Relaxed structures from a DFT study of interstitial H near the interface of Si3N4 on the polar faces of Al0.25Ga0.75N

They can include metastable forms and reference structures, such as a clean host or a free molecule. Learned potentials proposed many of the starting structures, and made any amorphous part.

A periodic cell (Al20Ga55H22N146Si50, net moment 1 μB), relaxed in r2SCAN:
293
Lattice="11.4786 0 0 -0.4415 11.4701 0 -0.3003 -0.2072 23.7841" pbc="T T T"
H 7.26 10.345 0.003
N 10.191 1.2 0.465
N 0.035 6.628 0.529
N 9.167 4.403 0.665
N 6.984 1.979 0.771
N 3.825 2.713 0.825
N 0.745 3.517 0.826
N 6.081 5.024 0.754
N 2.119 8.899 0.818
N 10.554 9.68 0.804
N 4.298 11.081 0.769
N 1.63 0.414 0.928
N 3.097 5.8 0.919
N 8.293 7.368 0.903
N 5.23 8.042 0.886
N 7.461 10.429 0.989
Ga 8.735 2.495 1.233
Al 0.399 1.675 1.341
Ga 1.791 7.048 1.348
Ga 10.132 7.856 1.312
Al 9.242 10.969 1.298
Ga 6.528 0.28 1.418
Ga 3.351 0.892 1.427
Ga 5.681 3.186 1.385
Ga 2.573 4.096 1.441
Ga 10.943 4.864 1.38
Ga 7.826 5.565 1.423
Al 4.755 6.268 1.431
Al 0.833 10.186 1.394
Ga 6.972 8.638 1.509
Ga 3.892 9.331 1.481
N 8.784 2.509 3.244
N 9.22 10.934 3.218
N 0.352 1.745 3.257
N 5.653 3.313 3.342
N 10.957 4.829 3.288
N 7.812 5.531 3.342
N 1.74 7.112 3.341
N 10.094 7.835 3.275
N 0.853 10.072 3.306
N 6.52 0.204 3.364
N 3.483 0.95 3.373
N 2.57 4.054 3.388
N 4.817 6.327 3.353
N 6.929 8.619 3.416
N 3.887 9.32 3.406
Ga 1.678 0.439 3.912
Ga 10.092 1.237 3.935
Ga 6.991 2.01 3.924
Ga 0.802 3.507 3.948
Ga 9.195 4.282 3.938
Al 3.037 5.825 3.909
Ga -0.023 6.589 3.942
Ga 8.3 7.333 3.922
Ga 10.541 9.649 3.905
Ga 3.894 2.749 3.976
Al 6.074 5.049 3.954
Al 5.205 8.077 3.996
Al 2.129 8.853 3.982
Ga 7.449 10.431 3.956
Ga 4.337 11.141 4.026
N 6.085 5.031 5.838
N 2.994 5.838 5.836
N 8.29 7.346 5.843
N 1.688 0.449 5.883
N 10.095 1.219 5.888
N 6.984 1.953 5.895
N 3.888 2.742 5.917
N 0.78 3.523 5.902
N 9.248 4.299 5.893
N -0.012 6.53 5.878
N 5.179 8.127 5.878
N 2.154 8.849 5.886
N 10.532 9.647 5.872
N 7.423 10.451 5.911
N 4.366 11.125 5.978
Ga 10.1 7.851 6.36
Al 6.546 0.207 6.528
Ga 8.758 2.494 6.507
Ga 5.66 3.249 6.526
Ga 2.568 4.044 6.514
Al 10.996 4.776 6.503
Ga 7.842 5.545 6.475
Ga 4.765 6.317 6.506
Al 1.715 7.09 6.47
Ga 6.968 8.639 6.482
Al 3.882 9.363 6.518
Ga 3.448 0.958 6.558
Ga 0.384 1.725 6.557
Ga 0.827 10.141 6.559
Ga 9.209 10.911 6.552
H 9.712 6.383 7.828
N 9.939 7.316 8.193
N 6.539 0.208 8.433
N 8.749 2.494 8.448
N 11.013 4.73 8.413
N 7.771 5.506 8.422
N 1.727 7.103 8.367
N 6.926 8.636 8.433
N 3.909 9.331 8.409
N 3.43 1.006 8.521
N 0.422 1.683 8.53
N 5.617 3.268 8.483
N 2.612 4.005 8.478
N 4.819 6.316 8.468
N 0.865 10.217 8.524
N 9.219 10.922 8.5
Ga 9.189 4.293 9.027
Al 6.076 5.01 9.048
Ga 0.017 6.552 9.048
Ga 8.204 7.332 9.037
Al 5.204 8.096 9.024
Ga 10.086 1.244 9.118
Ga 6.974 1.993 9.089
Al 3.895 2.756 9.1
Ga 0.849 3.49 9.135
Ga 3.019 5.814 9.085
Ga 2.14 8.868 9.123
Ga 7.441 10.412 9.095
Ga 4.31 11.134 9.062
Al 1.736 0.466 9.178
Ga 10.594 9.772 9.334
N 9.188 4.33 10.949
N 6.121 5.012 10.942
N -0.018 6.66 10.95
N 8.339 7.403 10.923
N 5.209 8.099 10.912
N 3.903 2.782 11.001
N 2.958 5.856 11.033
N 4.265 11.06 11.005
N 1.705 0.481 11.107
N 10.064 1.324 11.06
N 7.035 1.993 11.061
N 0.817 3.506 11.135
N 2.174 8.828 11.092
N 7.442 10.43 11.058
N 10.578 9.858 11.367
Ga 10.962 4.878 11.526
Ga 6.466 0.178 11.59
Al 8.779 2.597 11.581
Ga 5.669 3.243 11.633
Ga 7.856 5.634 11.583
Ga 4.779 6.285 11.555
Ga 10.106 7.963 11.576
Ga 6.979 8.62 11.571
Al 3.927 9.279 11.609
Ga 3.49 0.989 11.709
Al 0.351 1.719 11.663
Al 1.669 7.091 11.682
Ga 2.599 4.071 11.782
Ga 9.122 11.075 11.828
Ga 0.966 10.157 11.931
H 0.22 1.522 13.239
H 3.774 1.154 13.295
N 6.088 0.014 13.42
N 8.927 2.958 13.39
N 10.788 5.209 13.451
N 8.065 5.78 13.497
N 4.999 6.12 13.452
N 9.986 7.818 13.479
N 6.974 8.291 13.451
N 1.389 7.168 13.55
N 4.059 8.7 13.559
N 5.568 3.157 13.72
N 2.946 4.285 13.655
N 9.007 0.022 13.829
N 1.602 9.85 13.842
H 6.54 3.403 13.944
H -0.023 4.541 13.87
Si 9.14 4.578 13.934
Si 8.394 7.426 14
Si 5.485 7.626 14.044
H 4.261 9.635 13.953
Si -0.221 6.853 14.11
Si 4.549 4.666 14.209
H 0.434 2.657 14.292
Si 2.387 8.35 14.325
Si 5.571 1.35 14.434
H 9.308 10.994 14.375
Si 6.94 11.204 14.496
Si 8.815 1.743 14.58
N 0.543 3.395 15.002
N 7.231 1.404 15.148
Si 2.165 3.905 15.117
Si 0.893 10.613 15.123
N 1.512 0.816 15.379
N 10.664 10.652 15.536
N 9.196 4.332 15.602
N 3.364 2.743 15.703
N 8.461 7.869 15.708
N 4.641 0.463 15.768
N 10.081 1.847 15.775
N 5.684 7.66 15.756
N 6.576 10.185 15.789
N 4.702 4.842 15.942
N -0.389 6.801 15.864
Si 10.61 3.467 16.026
N 2.802 8.049 16.013
Si -0.115 0.816 16.137
Si 3.012 1.183 16.143
H 9.039 5.125 16.211
N 1.943 5.26 16.243
Si 7.03 8.596 16.292
Si 9.799 7.593 16.746
Si 4.532 3.35 16.835
Si 4.367 7.933 16.752
N 1.278 10.031 16.762
Si 5.255 10.869 16.778
H 6.411 2.066 16.916
Si 0.493 5.76 17
Si 3.436 5.4 17.05
Si -0.375 10.206 17.157
N 4.238 9.579 17.391
N 11.068 4.216 17.467
Si 2.502 9.168 17.456
N 5.688 2.369 17.577
H 6.804 6.048 17.685
N 2.584 1.357 17.789
N 10.292 8.921 17.795
N -0.156 0.323 17.863
N 9.392 6.439 17.936
N 6.847 0.125 18.03
N 4.05 6.704 17.952
N 7.078 8.771 18.005
N 3.485 4.009 18.05
H 2.021 0.623 18.192
N 0.6 6.751 18.439
H 8.743 2.143 18.49
Si 7.921 5.995 18.641
Si 7.364 10.363 18.733
Si 2.661 2.739 18.789
Si 10.055 3.89 18.904
Si 5.91 1.281 19.005
N 9.633 2.21 18.979
N 8.347 4.431 19.189
Si 10.56 6.515 19.22
N 2.102 8.849 19.192
Si 10.351 0.688 19.276
N 8.97 10.674 19.362
Si 10.102 9.299 19.498
Si 6.494 8.127 19.568
Si 4.267 6.28 19.673
N 4.971 -0.059 19.806
N 1.284 3.029 19.816
Si 1.598 7.269 19.793
N 10.921 4.982 19.93
N 3.797 2.308 19.979
N 5.417 4.906 20.014
N 2.557 5.861 20.127
N 7.491 6.863 20.096
N 4.887 7.926 20.124
N 6.39 2.48 20.225
N 9.894 7.772 20.169
N 6.631 9.756 20.17
Si 7.102 4.048 20.286
N 2.133 0.319 20.36
Si 1.71 10.064 20.435
Si 1.116 4.655 20.464
N -0.036 9.889 20.455
Si 3.765 0.746 20.645
Si 4.885 3.374 20.605
Si 4.774 9.739 20.654
Si 1.119 1.597 20.901
N 10.979 0.936 20.994
H -0.394 10.706 20.966
Si 8.687 7.374 21.317
N 0.699 7.37 21.413
H 0.158 8.234 21.372
N 3.131 9.878 21.529
Si 7.254 10.095 21.767
N 8.359 0.284 22.008
N 7.34 4.323 22.025
N 0.767 4.829 22.177
N 9.538 6.029 22.209
N 8.2 8.747 22.171
H 7.555 0.828 22.345
N 4.065 0.944 22.324
N 4.499 3.65 22.261
N 5.524 10.15 22.258
Si 9.799 1.257 22.366
N 1.661 2.297 22.387
N 10.101 3.036 22.367
H 5.465 6.144 22.386
Si -0.171 6.241 22.493
Si 8.95 4.403 22.676
Si 5.756 4.753 22.785
Si 4.043 10.83 22.805
Si 3.415 2.414 22.889
Si 0.363 3.349 22.887
H 4.95 7.892 23.649
H 1.897 8.678 23.581
H 10.2 9.451 23.563
H 7.939 7.318 23.675

A periodic cell (Al20Ga55H22N146Si50, charge +1), relaxed in r2SCAN:
293
Lattice="11.4786 0 0 -0.4415 11.4701 0 -0.3003 -0.2072 23.7841" pbc="T T T"
H 7.275 10.332 0.013
N 10.197 1.194 0.472
N 0.041 6.624 0.535
N 9.173 4.398 0.671
N 6.99 1.974 0.781
N 3.831 2.708 0.83
N 0.75 3.512 0.832
N 6.086 5.021 0.758
N 2.124 8.894 0.829
N 10.561 9.674 0.814
N 4.303 11.076 0.775
N 1.635 0.409 0.947
N 3.101 5.797 0.938
N 8.299 7.364 0.91
N 5.237 8.038 0.896
N 7.468 10.422 0.999
Ga 8.743 2.488 1.23
Al 0.403 1.671 1.346
Ga 10.137 7.849 1.314
Al 9.25 10.963 1.304
Ga 6.534 0.272 1.417
Ga 3.359 0.888 1.429
Ga 5.686 3.183 1.383
Ga 2.577 4.09 1.444
Ga 10.95 4.861 1.381
Ga 7.831 5.56 1.423
Al 4.763 6.264 1.434
Ga 1.794 7.044 1.353
Al 0.837 10.18 1.402
Ga 6.98 8.631 1.518
Ga 3.898 9.326 1.484
N 8.791 2.499 3.248
N 9.229 10.925 3.23
N 0.357 1.741 3.268
N 5.659 3.308 3.346
N 10.963 4.825 3.293
N 7.819 5.525 3.346
N 10.098 7.826 3.284
N 0.856 10.065 3.32
N 6.529 0.195 3.369
N 3.489 0.944 3.381
N 2.574 4.048 3.395
N 4.824 6.322 3.36
N 1.742 7.107 3.356
N 6.938 8.611 3.43
N 3.892 9.314 3.414
Ga 1.683 0.434 3.907
Ga 10.098 1.229 3.935
Ga 6.995 2.004 3.916
Ga 0.806 3.504 3.95
Ga 9.2 4.273 3.929
Al 3.044 5.821 3.905
Ga -0.02 6.583 3.945
Ga 8.308 7.324 3.925
Ga 10.544 9.635 3.913
Ga 3.901 2.745 3.972
Al 6.081 5.043 3.954
Al 5.211 8.071 3.998
Al 2.135 8.848 3.984
Ga 7.457 10.424 3.957
Ga 4.345 11.134 4.023
N 6.094 5.026 5.842
N 2.999 5.837 5.839
N 1.693 0.44 5.895
N 10.102 1.205 5.9
N 6.988 1.946 5.895
N 3.893 2.741 5.918
N 0.78 3.523 5.911
N 9.253 4.286 5.887
N -0.011 6.516 5.896
N 8.296 7.327 5.859
N 5.186 8.124 5.884
N 2.158 8.848 5.897
N 10.531 9.606 5.889
N 7.436 10.443 5.924
N 4.376 11.12 5.981
Ga 10.091 7.78 6.375
Al 6.556 0.202 6.524
Ga 3.462 0.956 6.542
Ga 0.391 1.725 6.548
Ga 8.759 2.487 6.491
Ga 5.666 3.246 6.518
Ga 2.572 4.044 6.508
Al 10.987 4.775 6.5
Ga 7.858 5.529 6.467
Ga 4.773 6.311 6.502
Al 1.723 7.086 6.471
Ga 6.972 8.632 6.483
Al 3.891 9.361 6.515
Ga 0.821 10.129 6.539
Ga 9.226 10.892 6.537
N 10.016 7.672 8.322
N 6.561 0.206 8.434
N 8.748 2.512 8.439
N 10.994 4.778 8.403
N 7.799 5.517 8.409
N 1.724 7.109 8.369
N 6.945 8.628 8.437
H 10.087 8.676 8.441
N 3.917 9.333 8.41
N 3.461 1.016 8.511
N 0.427 1.699 8.533
N 5.632 3.277 8.48
N 2.614 4.011 8.476
N 4.827 6.317 8.467
N 0.872 10.226 8.543
N 9.241 10.915 8.521
Ga 9.195 4.317 9.018
Al 6.091 5.019 9.044
Ga -0.008 6.566 9.016
Ga 8.228 7.298 9.005
Al 5.216 8.092 9.022
Ga 10.073 1.304 9.109
Ga 6.976 1.998 9.089
Al 3.911 2.77 9.097
Ga 0.851 3.523 9.131
Ga 3.026 5.818 9.083
Ga 2.165 8.857 9.13
Ga 7.437 10.401 9.107
Ga 4.33 11.133 9.062
Al 1.788 0.513 9.165
Ga 10.713 10.188 9.479
N 9.197 4.328 10.941
N 6.131 5.01 10.938
N -0.017 6.668 10.93
N 8.351 7.397 10.902
N 5.216 8.095 10.908
N 3.907 2.778 10.996
N 2.964 5.855 11.03
N 4.269 11.058 11.003
N 1.692 0.465 11.086
N 10.068 1.308 11.056
N 7.043 1.991 11.059
N 0.819 3.509 11.13
N 2.184 8.823 11.092
N 7.441 10.422 11.063
N 10.575 9.818 11.329
Ga 10.967 4.882 11.525
Ga 6.464 0.182 11.597
Al 8.783 2.6 11.581
Ga 5.673 3.24 11.636
Ga 7.861 5.63 11.585
Ga 4.785 6.28 11.556
Ga 10.099 7.913 11.595
Ga 6.984 8.603 11.567
Al 3.943 9.276 11.613
Ga 3.489 0.987 11.713
Al 0.357 1.723 11.659
Al 1.674 7.084 11.679
Ga 2.609 4.07 11.786
Ga 9.09 11.078 11.855
Ga 1.007 10.145 11.953
H 0.229 1.489 13.23
H 3.682 1.121 13.286
N 6.1 0.035 13.427
N 8.946 2.956 13.384
N 10.799 5.214 13.446
N 6.983 8.288 13.445
N 8.08 5.782 13.492
N 5.011 6.118 13.45
N 1.394 7.169 13.544
N 9.994 7.829 13.483
N 4.066 8.702 13.556
N 5.58 3.152 13.726
N 2.956 4.288 13.654
N 9.028 0.008 13.824
N 1.597 9.846 13.838
H 6.552 3.406 13.941
H -0.011 4.546 13.868
Si 9.154 4.578 13.935
Si 8.398 7.427 14.008
Si 5.494 7.625 14.046
H 4.266 9.633 13.959
Si -0.211 6.854 14.118
Si 4.558 4.667 14.215
H 0.449 2.653 14.296
Si 2.395 8.344 14.327
H 9.329 10.988 14.388
Si 5.614 1.363 14.467
Si 6.955 11.199 14.499
Si 8.841 1.747 14.582
N 0.553 3.401 14.993
Si 2.176 3.908 15.118
Si 0.9 10.614 15.128
N 7.267 1.401 15.159
N 1.525 0.816 15.38
N 10.671 10.655 15.534
N 9.207 4.328 15.599
N 3.375 2.746 15.701
N 8.468 7.868 15.71
N 4.662 0.473 15.771
N 10.102 1.847 15.771
N 5.692 7.662 15.755
N 6.588 10.184 15.79
N 4.71 4.845 15.944
N -0.383 6.801 15.865
Si 10.624 3.468 16.028
N 2.81 8.049 16.008
Si -0.098 0.815 16.147
Si 3.026 1.188 16.144
H 9.037 5.113 16.215
N 1.951 5.263 16.241
Si 7.038 8.595 16.299
Si 4.541 3.354 16.841
Si 9.805 7.59 16.752
Si 4.375 7.933 16.753
N 1.282 10.024 16.756
Si 5.268 10.87 16.786
H 6.435 2.083 16.938
Si 0.502 5.759 17.005
Si 3.442 5.401 17.054
Si -0.37 10.202 17.159
N 4.243 9.581 17.386
N 11.079 4.216 17.468
Si 2.509 9.168 17.461
N 5.698 2.375 17.585
H 6.812 6.046 17.688
N 2.595 1.358 17.788
N 10.296 8.919 17.796
N -0.145 0.32 17.865
N 9.399 6.434 17.938
N 6.853 0.125 18.034
N 4.055 6.706 17.953
N 7.083 8.771 18.009
N 3.489 4.01 18.051
H 2.043 0.618 18.196
N 0.606 6.752 18.44
H 8.739 2.143 18.519
Si 7.928 5.992 18.646
Si 7.371 10.363 18.739
Si 2.67 2.737 18.793
Si 10.063 3.888 18.908
Si 5.913 1.28 19.014
N 9.644 2.208 18.978
N 8.355 4.428 19.193
Si 10.568 6.513 19.224
N 2.108 8.849 19.192
Si 10.359 0.686 19.28
N 8.977 10.673 19.362
Si 10.108 9.296 19.502
Si 6.501 8.125 19.574
Si 4.274 6.279 19.677
N 4.978 -0.064 19.81
N 1.296 3.027 19.821
Si 1.605 7.268 19.796
N 10.931 4.98 19.931
N 3.813 2.302 19.976
N 5.424 4.904 20.017
N 2.564 5.859 20.128
N 7.498 6.861 20.099
N 4.893 7.924 20.126
N 6.401 2.478 20.233
N 9.899 7.769 20.172
N 6.639 9.754 20.175
Si 7.11 4.046 20.291
N 2.141 0.318 20.36
Si 1.717 10.063 20.438
Si 1.126 4.653 20.468
N -0.029 9.887 20.456
Si 3.773 0.742 20.649
Si 4.894 3.371 20.61
Si 4.781 9.735 20.659
Si 1.126 1.594 20.905
N 10.987 0.933 20.996
H -0.388 10.702 20.969
Si 8.693 7.371 21.322
N 0.705 7.367 21.416
H 0.164 8.231 21.375
N 3.136 9.875 21.533
Si 7.26 10.091 21.773
N 8.366 0.281 22.011
N 7.346 4.323 22.031
N 0.775 4.825 22.182
N 9.546 6.026 22.214
N 8.207 8.743 22.178
H 7.56 0.83 22.333
N 4.071 0.94 22.328
N 4.503 3.647 22.265
N 5.53 10.145 22.264
Si 9.805 1.253 22.367
N 1.667 2.291 22.393
N 10.107 3.032 22.373
H 5.468 6.143 22.391
Si -0.164 6.238 22.494
Si 8.956 4.4 22.68
Si 5.761 4.751 22.788
Si 4.049 10.826 22.808
Si 3.421 2.41 22.892
Si 0.369 3.345 22.891
H 1.9 8.674 23.591
H 10.207 9.445 23.573
H 7.944 7.317 23.682
H 4.961 7.89 23.658

A periodic cell (Al20Ga55H22N146Si50, charge +1), relaxed in r2SCAN:
293
Lattice="11.4786 0 0 -0.4415 11.4701 0 -0.3003 -0.2072 23.7841" pbc="T T T"
H 7.276 10.312 0.021
N 10.194 1.201 0.475
N 0.038 6.632 0.542
N 9.173 4.409 0.682
N 6.989 1.981 0.783
N 3.829 2.717 0.831
N 0.746 3.523 0.837
N 6.088 5.029 0.766
N 2.122 8.9 0.836
N 10.558 9.68 0.819
N 4.302 11.082 0.773
N 1.632 0.418 0.947
N 3.097 5.807 0.949
N 8.302 7.371 0.923
N 5.243 8.045 0.907
N 7.467 10.422 1.007
Ga 8.742 2.497 1.231
Al 0.4 1.681 1.347
Ga 10.138 7.857 1.328
Al 9.248 10.97 1.307
Ga 6.533 0.278 1.413
Ga 3.357 0.895 1.426
Ga 5.685 3.189 1.386
Ga 2.575 4.096 1.446
Ga 10.95 4.874 1.395
Ga 7.833 5.571 1.441
Al 4.762 6.271 1.438
Ga 1.787 7.051 1.366
Al 0.835 10.188 1.405
Ga 6.985 8.633 1.54
Ga 3.898 9.333 1.483
N 8.789 2.514 3.249
N 9.227 10.936 3.232
N 0.353 1.756 3.267
N 5.658 3.319 3.349
N 10.963 4.848 3.312
N 10.098 7.842 3.299
N 0.853 10.076 3.321
N 6.526 0.206 3.365
N 3.488 0.954 3.376
N 2.572 4.055 3.397
N 7.823 5.547 3.372
N 4.822 6.329 3.364
N 1.731 7.113 3.371
N 3.892 9.322 3.412
N 6.946 8.612 3.456
Ga 1.681 0.448 3.903
Ga 10.096 1.242 3.934
Ga 6.995 2.013 3.916
Ga 9.202 4.282 3.939
Al 3.039 5.827 3.905
Ga 10.544 9.649 3.926
Ga 3.898 2.752 3.972
Ga 0.803 3.517 3.955
Al 6.079 5.053 3.957
Ga -0.034 6.609 3.986
Ga 8.329 7.341 3.969
Al 5.206 8.078 3.998
Al 2.133 8.858 3.983
Ga 7.454 10.439 3.956
Ga 4.342 11.145 4.02
N 6.095 5.035 5.847
N 2.997 5.84 5.838
N 1.69 0.462 5.882
N 10.096 1.224 5.893
N 6.988 1.956 5.895
N 3.889 2.749 5.918
N 0.772 3.545 5.916
N 9.252 4.298 5.899
N 8.324 7.355 5.933
N 5.178 8.128 5.883
N 2.159 8.856 5.888
N 10.531 9.64 5.894
N 7.422 10.456 5.918
N -0.035 6.564 5.954
N 4.369 11.132 5.977
Al 6.545 0.215 6.522
Ga 3.451 0.964 6.549
Ga 0.385 1.738 6.548
Ga 8.759 2.494 6.503
Ga 5.661 3.247 6.514
Ga 2.568 4.049 6.51
Al 10.983 4.8 6.513
Ga 7.86 5.535 6.457
Ga 4.769 6.316 6.5
Al 1.733 7.098 6.474
Ga 10.099 7.863 6.511
Ga 6.955 8.653 6.464
Al 3.883 9.375 6.506
Ga 0.835 10.152 6.535
Ga 9.211 10.916 6.537
N 6.543 0.212 8.43
N 8.757 2.507 8.45
N 10.997 4.795 8.414
N 7.784 5.485 8.406
N 1.788 7.099 8.367
N 6.873 8.658 8.422
N 3.899 9.352 8.398
N 3.429 1.007 8.516
N 0.418 1.702 8.525
N 5.617 3.253 8.477
N 2.614 4.006 8.478
N 4.844 6.314 8.471
N 10.314 7.977 8.482
N 0.88 10.224 8.511
N 9.216 10.915 8.495
Ga 9.213 4.302 9.034
Al 6.058 4.972 9.047
Ga 0.087 6.552 9.028
Al 5.144 8.111 9.022
Ga 10.087 1.247 9.109
Ga 6.982 1.992 9.09
Al 3.892 2.748 9.101
Ga 0.849 3.508 9.133
Ga 3.045 5.801 9.091
Ga 7.865 7.226 9.067
Ga 2.153 8.873 9.115
Ga 7.434 10.424 9.094
Ga 4.311 11.146 9.063
Al 1.737 0.475 9.167
H 9.659 7.699 9.21
Ga 10.625 9.803 9.219
N 9.197 4.316 10.949
N 6.127 4.998 10.937
N -0.009 6.64 10.941
N 8.338 7.378 10.881
N 5.208 8.09 10.907
N 3.903 2.766 11
N 2.968 5.841 11.035
N 7.435 10.414 11.048
N 4.265 11.052 11.002
N 1.689 0.457 11.091
N 10.069 1.297 11.052
N 7.041 1.983 11.06
N 0.82 3.496 11.13
N 2.18 8.809 11.079
N 10.564 9.766 11.215
Ga 10.972 4.863 11.535
Ga 6.462 0.174 11.595
Al 8.787 2.578 11.582
Ga 5.666 3.221 11.643
Ga 7.859 5.597 11.601
Ga 4.782 6.272 11.563
Ga 10.12 7.909 11.605
Ga 6.971 8.618 11.578
Al 3.927 9.275 11.616
Ga 3.476 0.971 11.717
Al 0.354 1.707 11.657
Al 1.679 7.073 11.684
Ga 2.606 4.056 11.79
Ga 9.13 11.038 11.78
Ga 0.959 10.127 11.889
H 0.224 1.499 13.231
H 3.704 1.119 13.289
N 6.096 0.013 13.424
N 8.945 2.948 13.384
N 6.98 8.275 13.442
N 10.796 5.203 13.453
N 8.078 5.771 13.496
N 5.012 6.109 13.452
N 1.393 7.157 13.546
N 9.988 7.814 13.481
N 4.059 8.695 13.554
N 5.577 3.143 13.726
N 2.953 4.281 13.657
N 9.027 -0.004 13.802
N 1.577 9.836 13.815
H 6.55 3.395 13.944
H -0.015 4.535 13.879
Si 9.153 4.565 13.941
Si 8.394 7.417 14.012
Si 5.486 7.618 14.048
H 4.263 9.627 13.956
Si -0.212 6.842 14.12
Si 4.554 4.657 14.217
H 0.446 2.649 14.299
Si 2.383 8.346 14.322
H 9.327 10.975 14.361
Si 5.609 1.346 14.459
Si 6.96 11.188 14.489
Si 8.844 1.727 14.569
N 0.55 3.395 14.999
N 7.266 1.389 15.145
Si 2.172 3.902 15.123
Si 0.896 10.609 15.112
N 1.525 0.81 15.375
N 10.669 10.65 15.53
N 9.202 4.322 15.605
N 3.373 2.742 15.704
N 8.465 7.861 15.71
N 4.66 0.468 15.77
N 10.099 1.839 15.767
N 5.689 7.659 15.754
N 6.589 10.178 15.786
N 4.709 4.841 15.944
N -0.386 6.797 15.866
Si 10.619 3.46 16.032
N 2.808 8.048 16.004
Si -0.1 0.809 16.14
Si 3.023 1.183 16.144
H 9.038 5.111 16.217
N 1.949 5.259 16.243
Si 7.036 8.592 16.3
N 1.282 10.022 16.747
Si 4.539 3.35 16.842
Si 9.804 7.588 16.753
Si 4.37 7.931 16.751
Si 5.269 10.867 16.783
H 6.432 2.078 16.934
Si 0.499 5.755 17.008
Si 3.441 5.399 17.055
Si -0.369 10.199 17.153
N 4.243 9.578 17.384
N 11.076 4.213 17.47
Si 2.507 9.168 17.457
N 5.698 2.372 17.583
H 6.81 6.047 17.693
N 2.592 1.357 17.789
N 10.296 8.918 17.794
N -0.146 0.317 17.861
N 9.397 6.434 17.941
N 6.852 0.124 18.032
N 4.053 6.706 17.952
N 7.083 8.769 18.01
N 3.49 4.009 18.053
H 2.036 0.619 18.196
N 0.604 6.751 18.441
H 8.74 2.142 18.514
Si 7.926 5.993 18.651
Si 7.371 10.363 18.739
Si 2.667 2.737 18.794
Si 10.061 3.888 18.911
Si 5.915 1.28 19.013
N 9.643 2.208 18.977
N 8.355 4.429 19.198
Si 10.566 6.514 19.227
N 2.105 8.852 19.19
Si 10.359 0.686 19.277
N 8.977 10.673 19.362
Si 10.108 9.298 19.5
Si 6.5 8.126 19.576
Si 4.272 6.28 19.678
N 4.977 -0.061 19.811
N 1.293 3.03 19.823
Si 1.604 7.271 19.796
N 10.929 4.981 19.935
N 3.809 2.307 19.98
N 5.423 4.907 20.02
N 2.562 5.862 20.13
N 7.497 6.863 20.103
N 4.891 7.926 20.126
N 6.399 2.48 20.234
N 9.898 7.772 20.173
N 6.638 9.755 20.175
Si 7.109 4.048 20.296
N 2.139 0.322 20.363
Si 1.715 10.067 20.436
Si 1.124 4.657 20.471
N -0.03 9.89 20.454
Si 3.772 0.745 20.65
Si 4.893 3.374 20.612
Si 4.779 9.738 20.658
Si 1.124 1.598 20.908
N 10.984 0.938 20.998
H -0.39 10.703 20.97
Si 8.692 7.376 21.325
N 0.704 7.372 21.418
H 0.162 8.237 21.376
N 3.135 9.879 21.531
Si 7.259 10.095 21.774
N 8.364 0.285 22.013
N 7.346 4.325 22.036
N 0.773 4.832 22.186
N 9.545 6.032 22.22
N 8.205 8.748 22.182
H 7.557 0.834 22.334
N 4.069 0.945 22.33
N 4.505 3.652 22.269
N 5.529 10.149 22.264
Si 9.803 1.259 22.368
N 1.663 2.297 22.396
N 10.104 3.038 22.379
H 5.467 6.148 22.396
Si -0.165 6.245 22.499
Si 8.955 4.408 22.688
Si 5.762 4.756 22.793
Si 4.047 10.83 22.806
Si 3.419 2.416 22.893
Si 0.366 3.352 22.895
H 1.895 8.672 23.597
H 10.202 9.446 23.579
H 7.945 7.325 23.695
H 4.978 7.9 23.67
